Relaxed structures from a DFT study of CH2OH adsorbed on Co(0001)

They can include metastable forms and reference structures, such as a clean host or a free molecule. Learned potentials proposed many of the starting structures, and made any amorphous part.

A slab (CCo64H3O, net moment 103.5 μB), relaxed in rev-vdW-DF2 with the first 32 atoms held:
69
Lattice="9.913 0 0 -4.9565 8.5849 0 0 0 22.5" pbc="T T F"
Co 0 1.431 6
Co 2.478 1.431 6
Co 4.957 1.431 6
Co 7.435 1.431 6
Co -1.239 3.577 6
Co 1.239 3.577 6
Co 3.717 3.577 6
Co 6.196 3.577 6
Co -2.478 5.723 6
Co 0 5.723 6
Co 2.478 5.723 6
Co 4.957 5.723 6
Co -3.717 7.87 6
Co -1.239 7.87 6
Co 1.239 7.87 6
Co 3.717 7.87 6
Co 1.239 0.715 8.001
Co 3.717 0.715 8.001
Co 6.196 0.715 8.001
Co 8.674 0.715 8.001
Co 0 2.862 8.001
Co 2.478 2.862 8.001
Co 4.957 2.862 8.001
Co 7.435 2.862 8.001
Co -1.239 5.008 8.001
Co 1.239 5.008 8.001
Co 3.717 5.008 8.001
Co 6.196 5.008 8.001
Co -2.478 7.154 8.001
Co 0 7.154 8.001
Co 2.478 7.154 8.001
Co 4.957 7.154 8.001
Co 4.967 1.429 10.028
Co 7.443 1.427 10.034
Co -1.225 3.567 10.044
Co 3.716 3.57 10.039
Co 6.2 3.575 10.038
Co -2.477 5.718 10.036
Co 0.004 5.717 10.029
Co 2.488 5.717 10.028
Co 4.963 5.718 10.04
Co -3.713 7.873 10.046
Co -1.232 7.859 10.029
Co 1.247 7.864 10.037
Co 3.726 7.864 10.033
Co 0.012 1.431 10.06
Co 2.48 1.43 10.059
Co 1.245 3.562 10.062
Co 1.272 0.713 12.038
Co 3.765 0.689 11.958
Co 6.204 0.708 11.976
Co 8.661 0.692 11.962
Co -0.029 2.879 12.034
Co 4.956 2.854 11.974
Co 7.418 2.859 11.971
Co -1.241 5.023 11.968
Co 1.255 5.03 11.953
Co 3.713 4.993 11.975
Co 6.192 5.006 11.983
Co -2.467 7.145 11.975
Co 0.011 7.145 11.979
Co 2.487 7.145 11.977
Co 4.961 7.15 11.976
Co 2.48 2.825 12.06
C 1.58 1.996 13.719
H 1.41 0.923 14.009
O 0.346 2.687 14.118
H 2.427 2.333 14.345
H 0.581 3.599 14.386

A slab (CCo64H3O, net moment 103.6 μB), relaxed in rev-vdW-DF2 with the first 32 atoms held:
69
Lattice="9.913 0 0 -4.9565 8.5849 0 0 0 22.5" pbc="T T F"
Co 0 1.431 6
Co 2.478 1.431 6
Co 4.957 1.431 6
Co 7.435 1.431 6
Co -1.239 3.577 6
Co 1.239 3.577 6
Co 3.717 3.577 6
Co 6.196 3.577 6
Co -2.478 5.723 6
Co 0 5.723 6
Co 2.478 5.723 6
Co 4.957 5.723 6
Co -3.717 7.87 6
Co -1.239 7.87 6
Co 1.239 7.87 6
Co 3.717 7.87 6
Co 1.239 0.715 8.001
Co 3.717 0.715 8.001
Co 6.196 0.715 8.001
Co 8.674 0.715 8.001
Co 0 2.862 8.001
Co 2.478 2.862 8.001
Co 4.957 2.862 8.001
Co 7.435 2.862 8.001
Co -1.239 5.008 8.001
Co 1.239 5.008 8.001
Co 3.717 5.008 8.001
Co 6.196 5.008 8.001
Co -2.478 7.154 8.001
Co 0 7.154 8.001
Co 2.478 7.154 8.001
Co 4.957 7.154 8.001
Co 0.009 1.437 10.04
Co 2.488 1.437 10.041
Co 4.966 1.426 10.034
Co 7.441 1.426 10.034
Co -1.222 3.568 10.046
Co 3.72 3.571 10.04
Co 6.205 3.575 10.034
Co -2.467 5.72 10.036
Co 0.018 5.717 10.05
Co 2.482 5.715 10.041
Co 4.97 5.722 10.033
Co -3.708 7.864 10.033
Co -1.229 7.866 10.038
Co 1.248 7.866 10.036
Co 3.728 7.864 10.033
Co 1.245 3.568 10.073
Co 1.253 0.689 11.955
Co 3.716 0.724 11.978
Co 6.195 0.71 11.977
Co 8.67 0.698 11.965
Co -0.034 2.833 12.045
Co 4.959 2.858 11.97
Co 7.421 2.854 11.968
Co -1.252 5.02 11.966
Co 1.266 5.005 12.035
Co 3.76 5.022 11.953
Co 6.206 5.005 11.979
Co -2.467 7.157 11.983
Co 0.008 7.153 11.978
Co 2.487 7.157 11.97
Co 4.966 7.158 11.98
Co 2.49 2.884 12.058
C 1.63 3.723 13.715
H 1.426 4.805 13.963
O 0.402 3.023 14.116
H 0.645 2.11 14.375
H 2.468 3.439 14.375

A slab (CCo64H3O, net moment 103.6 μB), relaxed in rev-vdW-DF2 with the first 32 atoms held:
69
Lattice="9.913 0 0 -4.9565 8.5849 0 0 0 22.5" pbc="T T F"
Co 0 1.431 6
Co 2.478 1.431 6
Co 4.957 1.431 6
Co 7.435 1.431 6
Co -1.239 3.577 6
Co 1.239 3.577 6
Co 3.717 3.577 6
Co 6.196 3.577 6
Co -2.478 5.723 6
Co 0 5.723 6
Co 2.478 5.723 6
Co 4.957 5.723 6
Co -3.717 7.87 6
Co -1.239 7.87 6
Co 1.239 7.87 6
Co 3.717 7.87 6
Co 1.239 0.715 8.001
Co 3.717 0.715 8.001
Co 6.196 0.715 8.001
Co 8.674 0.715 8.001
Co 0 2.862 8.001
Co 2.478 2.862 8.001
Co 4.957 2.862 8.001
Co 7.435 2.862 8.001
Co -1.239 5.008 8.001
Co 1.239 5.008 8.001
Co 3.717 5.008 8.001
Co 6.196 5.008 8.001
Co -2.478 7.154 8.001
Co 0 7.154 8.001
Co 2.478 7.154 8.001
Co 4.957 7.154 8.001
Co 0.002 1.428 10.039
Co 2.483 1.424 10.033
Co 4.963 1.428 10.038
Co 7.44 1.428 10.035
Co -1.233 3.584 10.047
Co 1.245 3.579 10.031
Co 3.725 3.573 10.033
Co 6.202 3.573 10.038
Co -2.463 5.715 10.045
Co 2.479 5.717 10.031
Co 4.965 5.722 10.033
Co -3.718 7.87 10.03
Co -1.224 7.861 10.045
Co 1.236 7.86 10.047
Co 3.721 7.87 10.039
Co 0.021 5.711 10.073
Co 1.236 0.72 11.981
Co 3.716 0.722 11.977
Co 6.198 0.716 11.978
Co 8.669 0.718 11.983
Co 0.011 2.85 11.963
Co 2.493 2.849 11.969
Co 4.965 2.857 11.981
Co 7.435 2.86 11.978
Co -1.258 5.014 12.026
Co 3.735 5.002 11.969
Co 6.189 5.006 11.977
Co -2.521 7.179 11.95
Co -0.015 7.167 12.026
Co 2.494 7.151 11.963
Co 4.951 7.154 11.981
Co 1.306 4.969 12.052
O -0.411 5.959 13.845
C 0.874 5.22 13.95
H 0.693 4.282 14.497
H 1.594 5.849 14.496
H -0.82 6.194 14.706

A slab (CCo64H3O, net moment 103.6 μB), relaxed in rev-vdW-DF2 with the first 32 atoms held:
69
Lattice="9.913 0 0 -4.9565 8.5849 0 0 0 22.5" pbc="T T F"
Co 0 1.431 6
Co 2.478 1.431 6
Co 4.957 1.431 6
Co 7.435 1.431 6
Co -1.239 3.577 6
Co 1.239 3.577 6
Co 3.717 3.577 6
Co 6.196 3.577 6
Co -2.478 5.723 6
Co 0 5.723 6
Co 2.478 5.723 6
Co 4.957 5.723 6
Co -3.717 7.87 6
Co -1.239 7.87 6
Co 1.239 7.87 6
Co 3.717 7.87 6
Co 1.239 0.715 8.001
Co 3.717 0.715 8.001
Co 6.196 0.715 8.001
Co 8.674 0.715 8.001
Co 0 2.862 8.001
Co 2.478 2.862 8.001
Co 4.957 2.862 8.001
Co 7.435 2.862 8.001
Co -1.239 5.008 8.001
Co 1.239 5.008 8.001
Co 3.717 5.008 8.001
Co 6.196 5.008 8.001
Co -2.478 7.154 8.001
Co 0 7.154 8.001
Co 2.478 7.154 8.001
Co 4.957 7.154 8.001
Co 2.48 1.425 10.04
Co 4.965 1.43 10.034
Co 7.452 1.422 10.046
Co -1.222 3.571 10.05
Co 1.242 3.569 10.041
Co 3.73 3.576 10.033
Co 6.206 3.574 10.036
Co -2.468 5.721 10.038
Co 0.009 5.72 10.036
Co 2.489 5.718 10.032
Co 4.966 5.718 10.033
Co -3.708 7.876 10.042
Co -1.23 7.865 10.034
Co 1.245 7.865 10.034
Co 3.727 7.876 10.041
Co 0.006 1.422 10.074
Co 3.718 0.712 11.971
Co 6.181 0.708 11.968
Co 8.638 0.688 12.046
Co 0.026 2.86 12.036
Co 2.52 2.877 11.953
Co 4.966 2.859 11.979
Co 7.421 2.874 11.966
Co -1.232 5.007 11.977
Co 1.247 5.011 11.97
Co 3.726 5.012 11.98
Co 6.206 5.012 11.982
Co -0.002 7.149 11.977
Co 2.473 7.136 11.965
Co 4.969 7.128 11.955
Co -2.48 7.163 11.978
Co 1.249 0.738 12.059
C 0.384 1.579 13.716
H 0.177 2.661 13.964
O 9.072 0.876 14.118
H 1.224 1.297 14.375
H 4.361 8.548 14.377
